Relaxed structures: Pm-3m Rb3AuO(100) on Fm-3m Rb2O(100)

4 cells of Rb3AuO(100) on 5 of Rb2O(100), with [001] along [01-3]; the film is strained by −2.9% and −2.9% in the plane and +1.3% along its normal. The learned potential PET-MAD placed the film on the substrate, for up to three pairs of terminations. DFT then relaxed up to 6 Å on each side of the interface, with the rest of the substrate held and the rest of the film rigid, and the same atoms of each slab alone.

The interface (20 Au, 50 O and 120 Rb atoms), relaxed in r2SCAN+rVV10:
190
Lattice="4.7417 9.4834 0 -9.4834 4.7417 0 0 0 64" pbc="T T F"
Rb -7.096 4.761 7.774
Rb -2.354 4.761 7.774
Rb -7.096 9.502 7.774
Rb -2.355 9.502 7.774
Rb 2.387 9.502 7.774
O -2.378 2.385 9.251
O -7.12 7.127 9.251
O -2.378 7.127 9.251
O 2.364 7.127 9.251
O -2.378 11.868 9.251
Rb -4.747 2.374 10.627
Rb -0.005 2.374 10.627
Rb -4.747 7.116 10.627
Rb -0.005 7.116 10.627
Rb -4.747 11.857 10.627
Rb -7.116 4.746 11.081
Rb -2.375 4.746 11.081
Rb 2.367 4.746 11.081
Rb -2.375 9.488 11.081
Rb 2.367 9.488 11.081
O -0.006 0.003 12.617
O -4.748 4.745 12.617
O -0.006 4.745 12.617
O -4.748 9.486 12.617
O -0.006 9.486 12.617
Rb -4.742 2.371 14.265
Rb 0 2.371 14.265
Rb -7.113 4.742 14.265
Rb -2.371 4.742 14.265
Rb 2.371 4.742 14.265
Rb -4.742 7.113 14.265
Rb 0 7.113 14.265
Rb -2.371 9.483 14.265
Rb 2.371 9.483 14.265
Rb -4.742 11.854 14.265
O -2.371 2.371 15.941
O -7.113 7.113 15.941
O -2.371 7.113 15.941
O 2.371 7.113 15.941
O -2.371 11.854 15.941
Rb -4.742 2.371 17.618
Rb 0 2.371 17.618
Rb -7.113 4.742 17.618
Rb -2.371 4.742 17.618
Rb 2.371 4.742 17.618
Rb -4.742 7.113 17.618
Rb 0 7.113 17.618
Rb -2.371 9.483 17.618
Rb 2.371 9.483 17.618
Rb -4.742 11.854 17.618
O 0 0 19.294
O -4.742 4.742 19.294
O 0 4.742 19.294
O -4.742 9.483 19.294
O 0 9.483 19.294
Rb -4.742 2.371 20.971
Rb 0 2.371 20.971
Rb -7.113 4.742 20.971
Rb -2.371 4.742 20.971
Rb 2.371 4.742 20.971
Rb -4.742 7.113 20.971
Rb 0 7.113 20.971
Rb -2.371 9.483 20.971
Rb 2.371 9.483 20.971
Rb -4.742 11.854 20.971
O -2.427 2.449 22.627
O -7.063 7.03 22.618
O 2.362 7.088 22.645
O -2.426 7.165 22.7
O -2.325 11.809 22.677
Rb -4.653 11.603 24.144
Rb 2.136 4.52 24.202
Rb -0.072 7.312 24.172
Rb 2.482 9.645 24.184
Rb -4.716 2.434 24.275
Rb -4.815 7.04 24.274
Rb -7.215 4.674 24.355
Rb -2.331 4.811 24.363
Rb -2.385 9.443 24.689
Rb -0.085 2.337 25.453
O -4.828 13.691 25.881
O -0.069 5.295 25.988
O -5.093 9.259 26.029
O 0.229 9.654 26.009
Rb 2.448 7.069 26.079
O -4.769 4.696 26.238
Rb -4.594 7.043 27.597
Rb -0.353 11.82 27.586
Rb -1.79 4.329 27.828
Rb -7.961 4.996 27.822
Rb -0.224 7.622 27.849
Rb 1.752 4.382 27.931
Rb 2.76 9.764 27.92
Rb -4.662 11 28.134
O -0.099 2.317 28.226
O 2.342 7.053 28.607
Rb -0.037 2.305 30.88
Au -1.489 6.053 30.942
Au -5.764 8.256 30.883
Au 0.975 10.818 30.924
Au -3.371 12.889 30.975
Rb 2.083 7.208 31.122
Rb -4.829 4.759 31.159
Rb -2.376 9.468 31.194
Rb -2.156 4.035 33.746
Rb 1.696 4.409 33.696
Rb 2.926 9.742 33.735
O -0.063 2.34 33.824
O -4.814 4.732 33.772
Rb -7.481 5.362 33.827
Rb -4.131 7.34 33.85
O -2.422 9.452 33.787
Rb -4.588 11.155 33.768
O 2.292 7.078 33.926
Rb -0.333 7.704 33.895
Rb -0.766 11.598 33.865
Rb -0.087 2.321 36.627
Rb -4.829 4.692 36.627
Au -1.273 5.877 36.627
Rb 2.284 7.063 36.627
Au -6.014 8.248 36.627
Rb -2.458 9.434 36.627
Au 1.098 10.619 36.627
Au -3.643 12.99 36.627
O -0.087 2.321 39.393
Rb -2.458 3.506 39.393
O -4.829 4.692 39.393
Rb 1.098 4.692 39.393
Rb -7.2 5.877 39.393
Rb -3.643 7.063 39.393
O 2.284 7.063 39.393
Rb -0.087 8.248 39.393
O -2.458 9.434 39.393
Rb 3.469 9.434 39.393
Rb -4.829 10.619 39.393
Rb -1.273 11.804 39.393
Rb -0.087 2.321 42.159
Rb -4.829 4.692 42.159
Au -1.273 5.877 42.159
Rb 2.284 7.063 42.159
Au -6.014 8.248 42.159
Rb -2.458 9.434 42.159
Au 1.098 10.619 42.159
Au -3.643 12.99 42.159
O -0.087 2.321 44.925
Rb -2.458 3.506 44.925
O -4.829 4.692 44.925
Rb 1.098 4.692 44.925
Rb -7.2 5.877 44.925
Rb -3.643 7.063 44.925
O 2.284 7.063 44.925
Rb -0.087 8.248 44.925
O -2.458 9.434 44.925
Rb 3.469 9.434 44.925
Rb -4.829 10.619 44.925
Rb -1.273 11.804 44.925
Rb -0.087 2.321 47.691
Rb -4.829 4.692 47.691
Au -1.273 5.877 47.691
Rb 2.284 7.063 47.691
Au -6.014 8.248 47.691
Rb -2.458 9.434 47.691
Au 1.098 10.619 47.691
Au -3.643 12.99 47.691
Rb -7.192 5.875 50.206
Rb -4.822 10.616 50.206
Rb 1.04 4.719 50.3
Rb 3.411 9.461 50.3
O -4.833 4.694 50.424
O -2.462 9.436 50.424
Rb -3.579 7.029 50.541
Rb -1.209 11.771 50.541
O -0.082 2.318 50.563
Rb -2.473 3.51 50.601
O 2.289 7.06 50.563
Rb -0.102 8.252 50.601
Au -6.118 8.31 52.807
Au -3.748 13.052 52.807
Rb 0.078 2.241 53.126
Rb 2.449 6.983 53.126
Rb -5.189 4.867 53.227
Au -1.165 5.833 53.2
Rb -2.818 9.609 53.227
Au 1.206 10.575 53.2
Rb -2.659 3.616 55.753
Rb -0.288 8.358 55.753
O -4.823 4.695 55.867
O -2.452 9.436 55.867
Rb -4.425 7.45 56.202
Rb -2.054 12.192 56.202

The strained slab of Pm-3m Rb3AuO(100) alone (20 Au, 20 O and 60 Rb atoms), relaxed in r2SCAN+rVV10:
100
Lattice="4.7417 9.4834 0 -9.4834 4.7417 0 0 0 43.2" pbc="T T F"
Rb 0.46 5.012 7.599
Rb 2.809 9.77 7.559
O 0.019 2.259 7.899
Rb -7.302 5.926 7.881
O 2.389 7.023 7.905
Rb -4.93 10.694 7.885
Au -5.865 8.19 10.32
Au -3.459 12.903 10.336
Rb -0.404 2.455 10.479
Rb 1.97 7.253 10.482
Rb -4.684 4.628 10.643
Rb -2.302 9.356 10.64
Au -1.363 5.919 10.736
Au 0.994 10.689 10.695
Rb 1.621 4.424 13.099
O -4.833 4.696 13.248
Rb -7.486 5.355 13.196
O -2.462 9.422 13.246
Rb -4.596 11.133 13.172
O -0.058 2.305 13.348
O 2.305 7.043 13.349
Rb -4.154 7.312 13.295
Rb 3 9.661 13.309
Rb -2.224 3.911 13.433
Rb -0.882 11.602 13.434
Rb -0.284 7.79 13.452
Rb -0.09 2.301 16.111
Rb -4.831 4.672 16.111
Au -1.275 5.858 16.111
Rb 2.281 7.043 16.111
Au -6.017 8.228 16.111
Rb -2.46 9.414 16.111
Au 1.096 10.599 16.111
Au -3.646 12.97 16.111
O -0.09 2.301 18.877
Rb -2.46 3.487 18.877
O -4.831 4.672 18.877
Rb 1.096 4.672 18.877
Rb -7.202 5.858 18.877
Rb -3.646 7.043 18.877
O 2.281 7.043 18.877
Rb -0.09 8.228 18.877
O -2.46 9.414 18.877
Rb 3.467 9.414 18.877
Rb -4.831 10.599 18.877
Rb -1.275 11.785 18.877
Rb -0.09 2.301 21.643
Rb -4.831 4.672 21.643
Au -1.275 5.858 21.643
Rb 2.281 7.043 21.643
Au -6.017 8.228 21.643
Rb -2.46 9.414 21.643
Au 1.096 10.599 21.643
Au -3.646 12.97 21.643
O -0.09 2.301 24.409
Rb -2.46 3.487 24.409
O -4.831 4.672 24.409
Rb 1.096 4.672 24.409
Rb -7.202 5.858 24.409
Rb -3.646 7.043 24.409
O 2.281 7.043 24.409
Rb -0.09 8.228 24.409
O -2.46 9.414 24.409
Rb 3.467 9.414 24.409
Rb -4.831 10.599 24.409
Rb -1.275 11.785 24.409
Rb -0.09 2.301 27.175
Rb -4.831 4.672 27.175
Au -1.275 5.858 27.175
Rb 2.281 7.043 27.175
Au -6.017 8.228 27.175
Rb -2.46 9.414 27.175
Au 1.096 10.599 27.175
Au -3.646 12.97 27.175
Rb -7.195 5.855 29.691
Rb -4.824 10.596 29.691
Rb 1.038 4.699 29.784
Rb 3.409 9.441 29.784
O -4.835 4.674 29.909
O -2.465 9.416 29.909
O -0.084 2.298 30.048
Rb -3.582 7.009 30.026
O 2.287 7.04 30.048
Rb -1.211 11.751 30.026
Rb -2.475 3.491 30.086
Rb -0.105 8.232 30.086
Au -6.121 8.29 32.292
Au -3.75 13.032 32.292
Rb 0.076 2.221 32.61
Rb 2.447 6.963 32.61
Rb -5.191 4.848 32.712
Au -1.167 5.814 32.685
Rb -2.82 9.589 32.712
Au 1.204 10.555 32.685
Rb -2.661 3.597 35.237
Rb -0.29 8.338 35.237
O -4.825 4.675 35.352
O -2.455 9.416 35.352
Rb -4.428 7.431 35.687
Rb -2.057 12.172 35.687

The interface (20 Au, 50 O and 120 Rb atoms), relaxed in r2SCAN+rVV10:
190
Lattice="4.7417 9.4834 0 -9.4834 4.7417 0 0 0 61.44" pbc="T T F"
Rb -7.096 4.761 6.841
Rb -2.354 4.761 6.841
Rb -7.096 9.502 6.841
Rb -2.355 9.502 6.841
Rb 2.387 9.502 6.841
O -2.378 2.385 8.317
O -7.12 7.127 8.317
O -2.378 7.127 8.317
O 2.364 7.127 8.317
O -2.378 11.868 8.317
Rb -4.747 2.374 9.693
Rb -0.005 2.374 9.693
Rb -4.747 7.116 9.693
Rb -0.005 7.116 9.693
Rb -4.747 11.857 9.693
Rb -7.116 4.746 10.147
Rb -2.375 4.746 10.147
Rb 2.367 4.746 10.147
Rb -2.375 9.488 10.147
Rb 2.367 9.488 10.147
O -0.006 0.003 11.684
O -4.748 4.745 11.684
O -0.006 4.745 11.684
O -4.748 9.486 11.684
O -0.006 9.486 11.684
Rb -4.742 2.371 13.331
Rb 0 2.371 13.331
Rb -7.113 4.742 13.331
Rb -2.371 4.742 13.331
Rb 2.371 4.742 13.331
Rb -4.742 7.113 13.331
Rb 0 7.113 13.331
Rb -2.371 9.483 13.331
Rb 2.371 9.483 13.331
Rb -4.742 11.854 13.331
O -2.371 2.371 15.008
O -7.113 7.113 15.008
O -2.371 7.113 15.008
O 2.371 7.113 15.008
O -2.371 11.854 15.008
Rb -4.742 2.371 16.684
Rb 0 2.371 16.684
Rb -7.113 4.742 16.684
Rb -2.371 4.742 16.684
Rb 2.371 4.742 16.684
Rb -4.742 7.113 16.684
Rb 0 7.113 16.684
Rb -2.371 9.483 16.684
Rb 2.371 9.483 16.684
Rb -4.742 11.854 16.684
O 0 0 18.36
O -4.742 4.742 18.36
O 0 4.742 18.36
O -4.742 9.483 18.36
O 0 9.483 18.36
Rb -4.742 2.371 20.037
Rb 0 2.371 20.037
Rb -7.113 4.742 20.037
Rb -2.371 4.742 20.037
Rb 2.371 4.742 20.037
Rb -4.742 7.113 20.037
Rb 0 7.113 20.037
Rb -2.371 9.483 20.037
Rb 2.371 9.483 20.037
Rb -4.742 11.854 20.037
O 2.353 7.132 21.627
O -2.373 7.158 21.639
O -2.253 2.398 21.732
O -2.289 11.862 21.688
O -7.186 7.148 21.787
Rb -4.741 11.817 23.171
Rb -4.563 2.533 23.347
Rb -4.736 7.239 23.259
Rb -0.009 7.377 23.252
Rb -2.197 4.867 23.353
Rb 2.407 9.51 23.412
Rb 0.056 2.285 23.507
Rb 2.271 4.925 23.583
Rb -2.331 9.617 23.593
Rb -7.008 4.757 23.69
O -4.734 13.889 24.831
O -4.493 4.981 24.932
O -4.798 9.551 24.95
O 0.118 9.741 25.001
O -0.077 5.508 25.183
Rb -2.48 5.641 26.535
Rb -4.275 11.641 26.463
Rb -5.087 7.379 26.561
Rb -0.496 11.926 26.649
Rb 0.213 7.795 26.666
Rb 3.26 9.658 26.903
Rb 0.953 3.904 27.015
Au -7.547 5.321 27.428
Au -2.258 2.977 28.132
O -3.54 6.799 29.143
Rb -4.879 4.41 29.528
O 3.424 8.834 29.64
O -1.219 11.369 29.586
O 1.15 4.298 29.762
Rb -6.04 7.623 29.933
Rb -2.495 9.079 29.94
Rb -3.513 12.709 29.947
Rb 0.047 1.771 30.001
Rb -1.295 5.46 30.044
Rb 1.143 10.235 30.107
Rb 2.381 6.549 30.323
Rb -1.199 11.45 32.514
Au -2.423 3.104 32.64
Rb 1.085 4.16 32.576
Au -7.1 5.438 32.649
Rb -3.612 6.61 32.606
Au -0.104 7.826 32.639
Rb 3.545 9.029 32.575
Au -4.728 10.129 32.645
Rb -0.036 1.886 35.288
Rb -4.778 4.257 35.288
O 1.15 4.257 35.288
Rb -1.221 5.442 35.288
O -3.592 6.628 35.288
Rb 2.335 6.628 35.288
Rb -5.963 7.813 35.288
Rb -2.407 8.999 35.288
O 3.52 8.999 35.288
Rb 1.15 10.184 35.288
O -1.221 11.37 35.288
Rb -3.592 12.555 35.288
Au -2.407 3.071 38.054
Rb 1.15 4.257 38.054
Au -7.148 5.442 38.054
Rb -3.592 6.628 38.054
Au -0.036 7.813 38.054
Rb 3.52 8.999 38.054
Au -4.778 10.184 38.054
Rb -1.221 11.37 38.054
Rb -0.036 1.886 40.82
Rb -4.778 4.257 40.82
O 1.15 4.257 40.82
Rb -1.221 5.442 40.82
O -3.592 6.628 40.82
Rb 2.335 6.628 40.82
Rb -5.963 7.813 40.82
Rb -2.407 8.999 40.82
O 3.52 8.999 40.82
Rb 1.15 10.184 40.82
O -1.221 11.37 40.82
Rb -3.592 12.555 40.82
Au -2.407 3.071 43.586
Rb 1.15 4.257 43.586
Au -7.148 5.442 43.586
Rb -3.592 6.628 43.586
Au -0.036 7.813 43.586
Rb 3.52 8.999 43.586
Au -4.778 10.184 43.586
Rb -1.221 11.37 43.586
Rb -0.036 1.886 46.353
Rb -4.778 4.257 46.353
O 1.15 4.257 46.353
Rb -1.221 5.442 46.353
O -3.592 6.628 46.353
Rb 2.335 6.628 46.353
Rb -5.963 7.813 46.353
Rb -2.407 8.999 46.353
O 3.52 8.999 46.353
Rb 1.15 10.184 46.353
O -1.221 11.37 46.353
Rb -3.592 12.555 46.353
Au -2.448 3.006 48.92
Au -7.19 5.377 48.92
Au -0.012 7.87 49.078
Rb 3.469 8.898 49.059
Au -4.753 10.241 49.078
Rb -1.273 11.269 49.059
Rb 1.264 4.476 49.168
Rb -3.478 6.847 49.168
Rb 0.007 1.986 51.211
Rb -4.734 4.356 51.211
Rb 1.098 10.079 51.562
Rb -3.644 12.45 51.562
O 1.148 4.248 51.877
O -3.594 6.619 51.877
O 3.615 9.194 52.025
O -1.127 11.565 52.025
Rb 2.321 6.599 52.166
Rb -2.421 8.97 52.166
Rb -1.208 5.452 52.761
Rb -5.95 7.823 52.761
Au 0.21 8.317 54.449
Au -4.532 10.688 54.449
Rb 3.554 9.073 54.577
Rb -1.187 11.443 54.577

The strained slab of Pm-3m Rb3AuO(100) alone (20 Au, 20 O and 60 Rb atoms), relaxed in r2SCAN+rVV10:
100
Lattice="4.7417 9.4834 0 -9.4834 4.7417 0 0 0 40.96" pbc="T T F"
Rb 1.198 4.327 6.724
Rb -3.544 6.697 6.724
Au -2.147 3.571 6.851
Au -6.889 5.942 6.851
Rb 1.177 10.191 8.539
Rb -3.564 12.562 8.539
Rb -0.035 1.855 9.134
Rb -4.777 4.226 9.134
O 1.258 4.45 9.275
O -3.484 6.821 9.275
O 3.534 8.987 9.424
O -1.208 11.357 9.424
Rb -1.258 5.335 9.737
Rb -6 7.706 9.737
Rb 2.392 6.725 10.088
Rb -2.35 9.095 10.088
Rb 3.649 9.214 12.132
Rb -1.093 11.585 12.132
Au -2.368 3.126 12.221
Rb 1.112 4.154 12.241
Au -7.11 5.497 12.221
Rb -3.629 6.525 12.241
Au -0.063 7.746 12.379
Au -4.804 10.117 12.379
Rb -0.022 1.883 14.947
Rb -4.764 4.254 14.947
O 1.163 4.254 14.947
Rb -1.207 5.439 14.947
O -3.578 6.625 14.947
Rb 2.349 6.625 14.947
Rb -5.949 7.81 14.947
Rb -2.393 8.996 14.947
O 3.534 8.996 14.947
Rb 1.163 10.181 14.947
O -1.207 11.367 14.947
Rb -3.578 12.552 14.947
Au -2.393 3.069 17.714
Rb 1.163 4.254 17.714
Au -7.135 5.439 17.714
Rb -3.578 6.625 17.714
Au -0.022 7.81 17.714
Rb 3.534 8.996 17.714
Au -4.764 10.181 17.714
Rb -1.207 11.367 17.714
Rb -0.022 1.883 20.48
Rb -4.764 4.254 20.48
O 1.163 4.254 20.48
Rb -1.207 5.439 20.48
O -3.578 6.625 20.48
Rb 2.349 6.625 20.48
Rb -5.949 7.81 20.48
Rb -2.393 8.996 20.48
O 3.534 8.996 20.48
Rb 1.163 10.181 20.48
O -1.207 11.367 20.48
Rb -3.578 12.552 20.48
Au -2.393 3.069 23.246
Rb 1.163 4.254 23.246
Au -7.135 5.439 23.246
Rb -3.578 6.625 23.246
Au -0.022 7.81 23.246
Rb 3.534 8.996 23.246
Au -4.764 10.181 23.246
Rb -1.207 11.367 23.246
Rb -0.022 1.883 26.012
Rb -4.764 4.254 26.012
O 1.163 4.254 26.012
Rb -1.207 5.439 26.012
O -3.578 6.625 26.012
Rb 2.349 6.625 26.012
Rb -5.949 7.81 26.012
Rb -2.393 8.996 26.012
O 3.534 8.996 26.012
Rb 1.163 10.181 26.012
O -1.207 11.367 26.012
Rb -3.578 12.552 26.012
Au -2.434 3.003 28.579
Au -7.176 5.374 28.579
Au 0.002 7.867 28.737
Rb 3.483 8.895 28.718
Au -4.739 10.238 28.737
Rb -1.259 11.266 28.718
Rb 1.278 4.473 28.828
Rb -3.464 6.844 28.828
Rb 0.021 1.983 30.871
Rb -4.72 4.354 30.871
Rb 1.112 10.076 31.221
Rb -3.63 12.447 31.221
O 1.161 4.245 31.536
O -3.58 6.616 31.536
O 3.629 9.191 31.684
O -1.113 11.562 31.684
Rb 2.335 6.596 31.826
Rb -2.407 8.967 31.826
Rb -1.194 5.449 32.42
Rb -5.936 7.82 32.42
Au 0.224 8.314 34.109
Au -4.518 10.685 34.109
Rb 3.568 9.07 34.236
Rb -1.173 11.44 34.236
